Relaxed surfaces of AlSbMn6 (P4/mmm)

Miller indices refer to the conventional cell with roughly a = 3.9 Å, c = 7.5 Å. A slab's termination, or an adsorbate's site, needn't be the most stable one. Unless it was free, the lattice is the bulk crystal's, which may come from another functional.

A (001) slab (2 Al, 12 Mn and 2 Sb atoms, net moment 0.6 μB), relaxed in r2SCAN with the first 8 atoms held:
16
Lattice="3.9837 0 0 0 3.9837 0 0 0 27.6259" pbc="T T F"
Mn 1.992 1.992 10.94
Al 0 0 11.08
Mn 1.992 0 12.788
Mn 0 1.992 12.788
Mn 0 0 14.838
Sb 1.992 1.992 14.846
Mn 1.992 0 16.928
Mn 0 1.992 16.928
Sb 1.992 1.992 7.127
Mn 0 0 7.341
Mn 1.992 0 9.238
Mn 0 1.992 9.238
Mn 1.992 1.992 18.664
Al 0 0 18.763
Mn 1.992 0 20.466
Mn 0 1.992 20.466

A (001) slab (2 Al, 12 Mn and 2 Sb atoms, net moment 0.5 μB), relaxed in r2SCAN with the first 8 atoms held:
16
Lattice="3.9837 0 0 0 3.9837 0 0 0 27.5936" pbc="T T F"
Mn 1.992 0 10.698
Mn 0 1.992 10.698
Mn 0 0 12.748
Sb 1.992 1.992 12.756
Mn 1.992 0 14.838
Mn 0 1.992 14.838
Mn 1.992 1.992 16.548
Al 0 0 16.687
Mn 1.992 0 7.159
Mn 0 1.992 7.159
Mn 1.992 1.992 8.857
Al 0 0 9.018
Mn 1.992 0 18.373
Mn 0 1.992 18.373
Mn 0 0 20.21
Sb 1.992 1.992 20.451

A (112) slab (10 Al, 60 Mn and 10 Sb atoms), relaxed in r2SCAN with the first 16 atoms held:
80
Lattice="5.6338 0 0 0 19.0781 0 0 0 23.5441" pbc="T T F"
Mn 1.408 0.607 11.686
Mn 4.225 0.607 11.686
Mn 0 7.823 11.731
Mn 1.408 10.146 11.686
Mn 4.225 10.146 11.686
Mn 0 17.362 11.731
Mn 0 3.093 11.76
Sb 2.817 3.099 11.765
Al 2.817 7.935 11.814
Mn 0 12.632 11.76
Sb 2.817 12.638 11.765
Al 2.817 17.474 11.814
Mn 1.408 5.611 11.858
Mn 4.225 5.611 11.858
Mn 1.408 15.15 11.858
Mn 4.225 15.15 11.858
Sb 2.817 6.455 6.966
Sb 2.817 15.994 6.966
Mn 1.387 3.935 7.131
Mn 4.247 3.935 7.131
Mn 1.387 13.474 7.131
Mn 4.247 13.474 7.131
Mn 0 1.578 7.154
Mn 0 11.117 7.154
Al 2.817 1.635 7.254
Mn 0 6.491 7.295
Mn 1.392 8.883 7.253
Mn 4.241 8.883 7.253
Al 2.817 11.174 7.254
Mn 0 16.03 7.295
Mn 1.392 18.422 7.253
Mn 4.241 18.422 7.253
Mn 1.413 2.261 9.43
Mn 4.22 2.261 9.43
Mn 2.817 4.791 9.446
Mn 1.413 11.8 9.43
Mn 4.22 11.8 9.43
Mn 2.817 14.33 9.446
Al 0 0.037 9.532
Sb 0 4.771 9.516
Mn 2.817 9.468 9.469
Al 0 9.576 9.532
Sb 0 14.31 9.516
Mn 2.817 19.007 9.469
Mn 1.429 7.257 9.57
Mn 4.205 7.257 9.57
Mn 1.429 16.796 9.57
Mn 4.205 16.796 9.57
Sb 0 1.425 14.023
Mn 2.817 6.154 13.997
Mn 1.422 8.48 13.971
Mn 4.212 8.48 13.971
Sb 0 10.964 14.023
Mn 2.817 15.693 13.997
Mn 1.422 18.02 13.971
Mn 4.212 18.02 13.971
Mn 2.817 1.357 14.06
Mn 1.41 3.913 14.119
Mn 4.224 3.913 14.119
Al 0 6.257 14.067
Mn 2.817 10.896 14.06
Mn 1.41 13.452 14.119
Mn 4.224 13.452 14.119
Al 0 15.796 14.067
Mn 1.397 6.865 16.249
Mn 4.237 6.865 16.249
Mn 0 9.239 16.221
Mn 1.397 16.404 16.249
Mn 4.237 16.404 16.249
Mn 0 18.778 16.221
Mn 0 4.508 16.296
Mn 0 14.047 16.296
Al 2.817 4.556 16.369
Al 2.817 14.095 16.369
Mn 1.411 2.239 16.469
Mn 4.223 2.239 16.469
Mn 1.411 11.778 16.469
Mn 4.223 11.778 16.469
Sb 2.817 9.288 16.578
Sb 2.817 18.827 16.578

A (113) slab (12 Al, 72 Mn and 12 Sb atoms, net moment 0.2 μB), relaxed in r2SCAN with the first 36 atoms held:
96
Lattice="5.6338 0 0 0 22.862 0 0 0 25.6676" pbc="T T F"
Mn 2.817 9.847 10.934
Sb 0 9.852 10.94
Mn 0 21.278 10.934
Sb 2.817 21.283 10.94
Mn 1.408 0.864 11.53
Mn 4.225 0.864 11.53
Mn 1.408 12.295 11.53
Mn 4.225 12.295 11.53
Mn 0 3.057 11.846
Mn 2.817 14.488 11.846
Al 2.817 3.151 11.949
Al 0 14.582 11.949
Mn 1.408 5.343 12.264
Mn 4.225 5.343 12.264
Mn 1.408 16.774 12.264
Mn 4.225 16.774 12.264
Mn 0 7.764 12.831
Sb 2.817 7.77 12.837
Sb 0 19.201 12.837
Mn 2.817 19.195 12.831
Mn 1.408 10.213 13.427
Mn 4.225 10.213 13.427
Mn 1.408 21.644 13.427
Mn 4.225 21.644 13.427
Mn 2.817 0.975 13.743
Mn 0 12.406 13.743
Al 0 1.069 13.846
Al 2.817 12.5 13.846
Mn 1.408 3.261 14.161
Mn 4.225 3.261 14.161
Mn 1.408 14.692 14.161
Mn 4.225 14.692 14.161
Sb 0 5.687 14.734
Mn 2.817 5.682 14.728
Mn 0 17.113 14.728
Sb 2.817 17.118 14.734
Sb 2.817 2.74 7.026
Mn 0 2.793 7.372
Mn 1.418 5.063 7.683
Mn 4.215 5.063 7.683
Mn 1.391 16.446 7.726
Mn 4.243 16.446 7.726
Mn 2.817 18.626 8.029
Mn 0 7.243 8.058
Al 2.817 7.296 8.144
Al 0 18.693 8.128
Mn 1.389 9.545 8.471
Mn 4.245 9.545 8.471
Mn 1.439 20.917 8.46
Mn 4.195 20.917 8.46
Sb 2.817 12.024 8.838
Sb 0 0.487 8.953
Mn 2.817 0.571 8.988
Mn 0 12.017 9.103
Mn 1.436 2.946 9.635
Mn 4.197 2.946 9.635
Mn 1.377 14.337 9.616
Mn 4.257 14.337 9.616
Mn 2.817 5.147 9.977
Al 0 5.227 10.035
Mn 0 16.531 9.968
Al 2.817 16.627 10.057
Mn 1.413 7.423 10.391
Mn 4.221 7.423 10.391
Mn 1.404 18.827 10.38
Mn 4.23 18.827 10.38
Mn 1.409 8.126 15.315
Mn 4.225 8.126 15.315
Mn 1.408 19.543 15.316
Mn 4.226 19.543 15.316
Mn 2.817 10.374 15.633
Mn 0 21.756 15.615
Al 0 10.431 15.695
Al 2.817 21.847 15.734
Mn 1.414 12.641 16.05
Mn 4.219 12.641 16.05
Mn 1.385 1.177 16.052
Mn 4.249 1.177 16.052
Mn 2.817 14.936 16.511
Mn 0 3.517 16.661
Sb 2.817 3.626 16.707
Sb 0 14.934 16.845
Mn 1.405 6.016 17.282
Mn 4.228 6.016 17.282
Mn 1.402 17.39 17.255
Mn 4.231 17.39 17.255
Mn 0 8.26 17.571
Mn 2.817 19.64 17.553
Al 0 19.665 17.633
Al 2.817 8.293 17.657
Mn 1.404 10.565 17.923
Mn 4.23 10.565 17.923
Mn 1.383 21.944 17.951
Mn 4.25 21.944 17.951
Mn 2.817 1.309 18.277
Sb 0 1.382 18.657

A (100) slab (6 Al, 36 Mn and 6 Sb atoms), relaxed in r2SCAN with the first 16 atoms held:
48
Lattice="3.9837 0 0 0 15.3952 0 0 0 24.2393" pbc="T T F"
Al 0 0.074 11.124
Mn 1.992 1.783 11.124
Mn 0 3.832 11.124
Mn 1.992 5.922 11.124
Al 0 7.772 11.124
Mn 1.992 9.481 11.124
Mn 0 11.53 11.124
Mn 1.992 13.62 11.124
Mn 0 1.783 13.116
Sb 1.992 3.841 13.116
Mn 0 5.922 13.116
Mn 1.992 7.632 13.116
Mn 0 9.481 13.116
Sb 1.992 11.538 13.116
Mn 0 13.62 13.116
Mn 1.992 15.33 13.116
Mn 1.992 5.933 6.983
Mn 1.992 13.631 6.983
Mn 1.992 1.868 7.137
Mn 0 3.822 7.08
Mn 1.992 9.565 7.137
Mn 0 11.52 7.08
Al 0 0.083 7.216
Al 0 7.781 7.216
Mn 0 1.789 9.135
Sb 1.992 3.881 9.124
Mn 0 5.915 9.104
Mn 1.992 7.609 9.113
Mn 0 9.487 9.135
Sb 1.992 11.579 9.124
Mn 0 13.612 9.104
Mn 1.992 15.306 9.113
Al 0 0.063 15.075
Mn 1.992 1.828 15.075
Mn 1.992 5.863 15.094
Al 0 7.761 15.075
Mn 1.992 9.526 15.075
Mn 1.992 13.561 15.094
Mn 0 3.844 15.156
Mn 0 11.541 15.156
Mn 0 1.871 17.043
Mn 1.992 7.633 16.983
Mn 0 9.568 17.043
Mn 1.992 15.331 16.983
Mn 0 5.909 17.123
Mn 0 13.607 17.123
Sb 1.992 3.871 17.241
Sb 1.992 11.569 17.241
